Relaxed structures from a DFT study of interstitial Al in Al2Lu (Fd-3m)

They can include metastable forms and reference structures, such as a clean host or a free molecule. Learned potentials proposed many of the starting structures, and made any amorphous part.

A periodic cell (64 Al and 32 Lu atoms), relaxed in r2SCAN:
96
Lattice="7.7037 7.7037 7.7037 -7.7037 7.7037 7.7037 7.7037 -7.7037 7.7037" pbc="T T T"
Lu 0 0 0
Lu 1.926 1.926 1.926
Al 2.889 -2.889 2.889
Al 0.963 -0.963 2.889
Al -0.963 0.963 2.889
Al -2.889 2.889 2.889
Lu 3.852 0 3.852
Lu 0 3.852 3.852
Al 4.815 -2.889 4.815
Al 0.963 0.963 4.815
Al 2.889 2.889 4.815
Al -2.889 4.815 4.815
Al 4.815 4.815 4.815
Lu 5.778 -5.778 5.778
Lu 1.926 -1.926 5.778
Lu -1.926 1.926 5.778
Lu 5.778 1.926 5.778
Lu -5.778 5.778 5.778
Lu 1.926 5.778 5.778
Al 6.741 -2.889 6.741
Al 4.815 -0.963 6.741
Al 2.889 0.963 6.741
Al 0.963 2.889 6.741
Al -0.963 4.815 6.741
Al 6.741 4.815 6.741
Al -2.889 6.741 6.741
Al 4.815 6.741 6.741
Lu 3.852 -3.852 7.704
Lu 0 0 7.704
Lu 7.704 0 7.704
Lu -3.852 3.852 7.704
Lu 3.852 3.852 7.704
Lu 0 7.704 7.704
Al 6.741 -4.815 8.667
Al 8.667 -2.889 8.667
Al 2.889 -0.963 8.667
Al 4.815 0.963 8.667
Al -0.963 2.889 8.667
Al 6.741 2.889 8.667
Al 0.963 4.815 8.667
Al 8.667 4.815 8.667
Al -4.815 6.741 8.667
Al 2.889 6.741 8.667
Al -2.889 8.667 8.667
Al 4.815 8.667 8.667
Lu 5.778 -1.926 9.63
Lu 1.926 1.926 9.63
Lu 9.63 1.926 9.63
Lu -1.926 5.778 9.63
Lu 5.778 5.778 9.63
Lu 1.926 9.63 9.63
Al 2.889 -2.889 10.592
Al 10.592 -2.889 10.592
Al 0.963 -0.963 10.592
Al 8.667 -0.963 10.592
Al -0.963 0.963 10.592
Al 6.741 0.963 10.592
Al -2.889 2.889 10.592
Al 4.815 2.889 10.592
Al 2.889 4.815 10.592
Al 0.963 6.741 10.592
Al -0.963 8.667 10.593
Al -2.889 10.592 10.593
Lu 3.852 0 11.555
Lu 11.555 0 11.555
Lu 0 3.852 11.555
Lu 7.704 3.852 11.555
Lu 3.852 7.704 11.555
Lu 0 11.555 11.556
Al 6.741 -0.963 12.518
Al 0.963 0.963 12.518
Al 8.667 0.963 12.518
Al 2.889 2.889 12.518
Al 10.592 2.889 12.518
Al 4.815 4.815 12.518
Al -0.963 6.741 12.518
Al 6.741 6.741 12.518
Al 0.963 8.667 12.518
Al 2.889 10.592 12.518
Lu 5.778 1.926 13.481
Lu 1.926 5.778 13.481
Al 2.889 0.963 14.444
Al 10.592 0.963 14.444
Al 0.963 2.889 14.444
Al 8.667 2.889 14.444
Al 6.741 4.815 14.444
Al 4.815 6.741 14.444
Al 2.889 8.667 14.444
Al 0.963 10.592 14.444
Lu 3.852 3.852 15.407
Al 6.741 2.889 16.37
Al 8.667 4.815 16.37
Al 2.889 6.741 16.37
Al 4.815 8.667 16.37
Lu 5.778 5.778 17.333
Al 6.741 6.741 20.222

A periodic cell (65 Al and 32 Lu atoms), relaxed in r2SCAN:
97
Lattice="7.7037 7.7037 7.7037 -7.7037 7.7037 7.7037 7.7037 -7.7037 7.7037" pbc="T T T"
Al 0.977 -0.969 2.891
Al -0.946 0.972 2.904
Lu 3.843 -0.013 3.857
Al 4.814 -2.904 4.82
Al 0.964 0.949 4.817
Al 2.874 2.871 4.805
Lu 5.775 1.9 5.78
Al 6.734 -2.904 6.741
Al 4.808 -0.996 6.747
Al 2.886 0.942 6.739
Al 0.96 2.876 6.732
Al -0.946 4.823 6.741
Al 6.756 4.801 6.76
Lu -0.006 0.011 7.687
Lu 7.698 -0.013 7.712
Lu 3.892 3.764 7.663
Lu -3.836 3.86 7.712
Al 3.047 6.365 8.507
Al 6.758 -4.797 8.672
Al 2.89 -0.95 8.665
Al 4.816 0.942 8.668
Al -0.966 2.89 8.65
Al 6.75 2.871 8.68
Al 0.948 4.8 8.672
Al -4.792 6.742 8.668
Lu 9.624 -5.778 9.627
Lu 5.771 -1.948 9.621
Lu 1.928 1.933 9.627
Lu 9.632 1.926 9.634
Lu 5.817 5.74 9.624
Lu -1.902 5.787 9.621
Al 2.921 -2.782 10.631
Al 8.664 -0.969 10.577
Al 0.964 -0.921 10.59
Al 6.737 0.949 10.591
Al -0.954 0.979 10.572
Al -2.881 2.894 10.577
Al 4.823 2.876 10.595
Al -4.799 4.82 10.591
Al 2.882 4.8 10.607
Al 0.993 6.82 10.562
Al -1.068 8.636 10.631
Lu 3.792 7.766 11.468
Lu 7.702 -3.851 11.554
Lu 3.867 0.011 11.56
Lu 0.001 3.855 11.554
Lu 7.704 3.853 11.556
Al 4.844 -2.88 12.525
Al 12.499 -2.903 12.502
Al 6.758 -0.96 12.524
Al 0.982 0.979 12.509
Al 8.651 0.972 12.501
Al 2.905 2.89 12.521
Al 10.586 2.906 12.501
Al 4.814 4.823 12.501
Al -0.97 6.713 12.525
Al 6.734 6.743 12.501
Al 0.924 8.636 12.623
Al 2.921 10.633 12.623
Lu 9.634 -1.963 13.442
Lu -1.887 1.923 13.442
Lu 1.954 -1.921 13.484
Lu 5.802 1.92 13.488
Lu 1.933 5.787 13.457
Lu 9.637 5.756 13.488
Lu 5.771 9.624 13.457
Al 10.751 0.806 14.066
Al 12.599 -1.041 14.364
Al 2.912 0.967 14.442
Al 0.977 2.894 14.436
Al 6.733 4.824 14.414
Al 4.808 6.749 14.408
Al 4.85 -0.954 14.45
Al 8.697 2.861 14.521
Al 2.89 8.667 14.455
Al 0.964 10.593 14.484
Lu 0.089 -0.038 15.367
Lu 3.843 3.859 15.391
Lu 7.79 0.062 15.467
Lu 11.496 3.768 15.467
Al 12.896 0.806 16.211
Al 6.636 2.93 16.337
Al 8.628 4.922 16.337
Al 2.886 6.741 16.347
Al 4.816 8.671 16.347
Al 4.803 0.964 16.368
Al 0.964 4.82 16.354
Al 0.983 12.511 16.384
Al 10.497 1.06 16.465
Lu 5.775 5.783 17.305
Lu 9.082 2.476 17.88
Al 4.775 2.89 18.294
Al 12.441 2.861 18.266
Al 2.874 4.808 18.276
Lu 3.892 7.666 19.169
Lu 7.539 4.018 19.423
Al 6.756 6.762 20.206

A periodic cell (65 Al and 32 Lu atoms), relaxed in r2SCAN:
97
Lattice="7.7037 7.7037 7.7037 -7.7037 7.7037 7.7037 7.7037 -7.7037 7.7037" pbc="T T T"
Al -0.159 0.958 2.078
Lu -0.039 3.749 3.809
Al 0.897 0.956 4.744
Al 2.877 2.889 4.798
Al -2.897 4.82 4.826
Al 4.806 4.814 4.822
Lu 1.939 -1.936 5.786
Lu 5.764 1.925 5.775
Lu 1.924 5.764 5.771
Lu -2.031 2.042 6.065
Al 4.807 -0.955 6.734
Al 2.871 0.962 6.718
Al 0.952 2.889 6.725
Al -0.947 4.835 6.747
Al 6.729 4.793 6.728
Al 4.83 6.739 6.75
Lu 3.842 -3.843 7.69
Lu 7.696 0.002 7.706
Lu -3.873 3.877 7.739
Lu 3.857 3.864 7.705
Al 6.677 -4.681 8.595
Al -4.788 6.74 8.644
Al 2.887 -0.955 8.654
Al 4.809 0.974 8.656
Al -0.951 2.91 8.716
Al 6.734 2.902 8.668
Al 0.976 4.814 8.653
Al 2.904 6.739 8.677
Al 4.884 8.672 8.732
Lu 5.78 -1.902 9.627
Lu 1.928 1.925 9.612
Lu 9.625 1.922 9.636
Lu -1.916 5.78 9.629
Lu 1.929 9.627 9.636
Lu 5.82 5.879 9.666
Al 4.747 -4.681 10.523
Al 10.603 -2.869 10.603
Al 0.96 -0.956 10.558
Al 8.664 -0.978 10.598
Al -0.961 0.962 10.589
Al 6.742 0.962 10.59
Al 4.822 2.902 10.581
Al -4.782 4.787 10.579
Al 2.881 4.793 10.576
Al 0.913 6.718 10.579
Al -0.961 8.666 10.59
Al 8.738 6.605 10.655
Al 5.941 8.67 11.397
Lu 3.859 0.002 11.543
Lu -0.001 3.848 11.545
Lu -3.852 7.704 11.543
Lu 11.557 -0.001 11.567
Lu 7.705 3.826 11.552
Lu 3.567 7.588 11.658
Al 6.751 -0.978 12.511
Al 0.987 0.972 12.459
Al 8.676 0.95 12.523
Al 2.899 2.89 12.497
Al 10.598 2.879 12.525
Al -2.888 4.814 12.517
Al 4.803 4.808 12.525
Al -0.992 6.748 12.511
Al 0.909 8.675 12.537
Al 2.865 10.592 12.535
Al 6.808 6.605 12.584
Lu -1.915 1.923 13.48
Lu 5.789 1.922 13.473
Lu 1.89 5.751 13.501
Al 4.834 -0.965 14.433
Al 2.935 0.962 14.397
Al 0.985 2.888 14.416
Al 8.677 2.879 14.445
Al -0.95 4.841 14.411
Al 0.947 10.593 14.449
Al 10.614 0.962 14.461
Al 6.731 4.787 14.472
Al 4.797 6.74 14.467
Al 2.846 8.666 14.486
Lu 7.721 -0.001 15.404
Lu 3.892 3.876 15.382
Lu 7.696 7.705 15.402
Al 4.872 0.953 16.346
Al 6.774 2.88 16.372
Al 0.978 4.82 16.358
Al 8.669 4.814 16.366
Al 2.882 6.738 16.385
Al 4.795 8.656 16.423
Al 0.975 12.511 16.353
Lu 2.215 2.039 17.225
Lu 5.782 5.78 17.338
Al 4.868 2.909 18.303
Al 10.564 4.841 18.304
Al 4.821 10.583 18.325
Lu 7.698 3.848 19.254
Al 6.732 6.718 20.167
Lu 9.654 5.751 21.143
Lu 7.812 7.586 22.817

A periodic cell (65 Al and 32 Lu atoms), relaxed in r2SCAN:
97
Lattice="7.7037 7.7037 7.7037 -7.7037 7.7037 7.7037 7.7037 -7.7037 7.7037" pbc="T T T"
Lu 1.893 1.831 1.966
Al -1.025 1.104 2.955
Al 1.777 -0.955 3.691
Al 2.909 2.902 4.824
Al 0.904 1.105 4.883
Lu -1.931 1.942 5.788
Lu 2.038 -2.034 6.065
Al -0.966 4.831 6.743
Al 4.866 -0.956 6.785
Al 2.916 0.97 6.765
Al 0.98 2.923 6.77
Al -2.902 6.748 6.76
Lu 3.881 -3.871 7.741
Lu 0.016 0.005 7.701
Lu -3.834 3.849 7.692
Lu 3.82 3.833 7.68
Al 2.839 6.757 8.644
Al 6.738 -4.802 8.653
Al 2.917 -0.947 8.721
Al 4.829 0.972 8.684
Al -0.958 2.896 8.665
Al 6.733 2.89 8.656
Al 0.938 4.83 8.671
Al -4.875 6.742 8.735
Al -2.894 8.675 8.679
Lu 5.494 5.668 9.522
Lu 5.79 -1.916 9.638
Lu 1.93 1.93 9.636
Lu -1.921 5.786 9.638
Al 7.866 6.745 9.79
Al 4.791 -4.781 10.581
Al 2.891 -2.874 10.623
Al 0.969 -0.956 10.592
Al 8.673 -0.956 10.592
Al -0.952 0.961 10.56
Al 6.752 0.984 10.6
Al -2.852 2.869 10.603
Al 4.811 2.874 10.606
Al 2.843 4.8 10.602
Al 0.97 6.748 10.592
Al -0.904 8.696 10.581
Lu 7.749 3.961 11.514
Lu 3.86 7.709 11.545
Lu 7.711 -3.82 11.554
Lu 3.858 0.007 11.57
Lu 0.014 3.862 11.552
Lu -3.554 7.827 11.661
Al 6.814 6.753 12.449
Al 4.818 -2.873 12.527
Al 6.739 -0.944 12.525
Al 0.98 0.991 12.466
Al 8.665 0.984 12.513
Al 2.906 2.896 12.528
Al 10.608 2.89 12.531
Al -2.856 4.821 12.537
Al 4.833 4.821 12.505
Al -0.9 6.738 12.54
Al 1.001 8.665 12.513
Al 2.897 10.599 12.519
Lu -1.942 1.959 13.443
Lu 1.923 -1.917 13.482
Lu 9.627 -1.916 13.475
Lu 5.788 1.946 13.477
Lu 1.947 5.784 13.481
Lu -1.881 9.662 13.504
Al 12.481 -0.955 14.399
Al 10.581 0.972 14.435
Al 0.983 2.916 14.435
Al 6.761 4.821 14.43
Al 4.841 6.747 14.424
Al 2.905 8.665 14.44
Al 0.959 10.572 14.413
Al -0.976 12.525 14.419
Al 2.882 0.97 14.457
Al 8.66 2.875 14.453
Al -0.938 4.82 14.452
Lu -0.099 0.121 15.12
Lu 7.696 0.007 15.406
Lu 3.854 3.846 15.41
Lu 0.016 7.708 15.412
Al 12.499 0.97 16.35
Al 1.035 12.391 16.3
Al 6.737 2.896 16.359
Al 0.978 4.807 16.374
Al 8.663 4.8 16.421
Al 2.903 6.736 16.362
Al 4.825 8.664 16.36
Lu 9.628 1.93 17.335
Lu 5.784 5.784 17.317
Lu 1.932 9.612 17.333
Al 2.964 12.391 18.228
Al 4.831 2.918 18.282
Al 2.891 4.807 18.287
Lu 3.853 7.708 19.249
Lu 7.712 3.862 19.251
Al 4.813 4.82 20.204
Al 6.726 6.738 20.166
